Relaxed point defects in HgCdTe2 (R3m)

Each is one defect in a periodic cell, named by the atoms that it adds and removes. Nearby atoms may have rearranged, and its site needn't be the most stable one. Unless it was free, the lattice is the bulk crystal's, which may come from another functional.

One interstitial Ca atom (CaCd16Hg16Te32), relaxed in r2SCAN+rVV10 with the lattice free:
65
Lattice="-9.2474 -5.339 -7.5992 0 -10.678 7.5992 -18.4948 -10.678 7.5992" pbc="T T T"
Te -11.572 -9.281 -4.774
Te -9.322 -5.384 -4.774
Te -16.195 -9.352 -4.717
Cd -13.878 -10.669 -3.804
Cd -9.266 -10.669 -3.804
Cd -6.967 -6.687 -3.804
Cd -11.572 -6.683 -3.456
Te -25.221 -14.564 -1.018
Te -16.417 -14.564 -1.018
Te -18.518 -10.693 -0.978
Te -13.851 -10.696 -0.981
Te -9.292 -10.696 -0.981
Te -6.957 -6.651 -0.981
Te -4.617 -2.668 -0.97
Te -11.572 -6.683 -0.744
Hg -20.819 -12.022 0.004
Hg -16.183 -11.907 0.04
Hg -6.96 -11.907 0.04
Hg -13.95 -8.056 0.023
Hg -9.194 -8.056 0.023
Hg -4.742 -8.065 0.04
Hg -11.572 -12.027 0.064
Hg -6.944 -4.011 0.064
Ca -2.324 -1.344 0.845
Te -13.822 -16.062 2.825
Te -20.819 -12.022 2.845
Te -25.443 -20.03 2.882
Te -23.145 -16.026 2.871
Te -18.494 -16.026 2.871
Te -16.189 -12.034 2.871
Te -11.572 -12.023 2.882
Te -6.955 -12.034 2.871
Te -13.884 -8.018 2.854
Te -9.26 -8.018 2.854
Te -4.629 -8.006 2.871
Cd -20.819 -17.364 3.767
Cd -16.177 -17.365 3.795
Cd -13.871 -13.371 3.795
Cd -9.273 -13.371 3.795
Cd -23.118 -13.35 3.782
Cd -18.52 -13.35 3.782
Cd -16.193 -9.351 3.767
Cd -6.951 -9.351 3.767
Cd -11.572 -9.341 3.798
Cd -9.27 -5.354 3.798
Te -23.121 -21.371 6.621
Te -20.819 -17.617 6.581
Te -16.187 -17.329 6.619
Te -13.907 -13.38 6.619
Te -9.236 -13.38 6.619
Te -18.527 -13.346 6.629
Te -2.324 -9.375 6.629
Te -11.572 -9.341 6.621
Hg -20.819 -15.039 7.437
Hg -18.207 -10.514 7.437
Hg -4.937 -10.514 7.437
Hg -18.402 -18.743 7.639
Hg -11.572 -14.615 7.622
Hg -13.79 -10.755 7.639
Hg -9.354 -10.755 7.639
Hg -16.2 -14.689 7.664
Te -18.514 -18.684 10.47
Te -11.572 -14.692 10.454
Cd -20.819 -20.045 11.381
Cd -13.874 -16.032 11.397
